Relaxed crystal structures

Tl2ReF6 (P-3m1), relaxed in r2SCAN:
{"group": "P-3m1", "cell": {"a": 6.037, "c": 4.738}, "sites": [["Tl", "2d", "1/3", "2/3", 0.3005], ["Re", "1a", 0, 0, 0], ["F", "6i", 0.1579, 0.8421, 0.7755]]}

ReF4 (I4/mmm), relaxed in r2SCAN:
{"group": "I4/mmm", "cell": {"a": 3.973, "c": 7.801}, "sites": [["Re", "2a", 0, 0, 0], ["F", "4c", 0, 0.5, 0], ["F", "4e", 0, 0, 0.2445]]}

TlRhF3 (Pm-3m), relaxed in r2SCAN:
{"group": "Pm-3m", "cell": {"a": 4.249}, "sites": [["Tl", "1b", 0.5, 0.5, 0.5], ["Rh", "1a", 0, 0, 0], ["F", "3d", 0.5, 0, 0]]}

Tl2PdF4 (I4/mmm), relaxed in r2SCAN:
{"group": "I4/mmm", "cell": {"a": 4.296, "c": 13.685}, "sites": [["Tl", "4e", 0, 0, 0.3529], ["Pd", "2a", 0, 0, 0], ["F", "4c", 0, 0.5, 0], ["F", "4e", 0, 0, 0.1578]]}
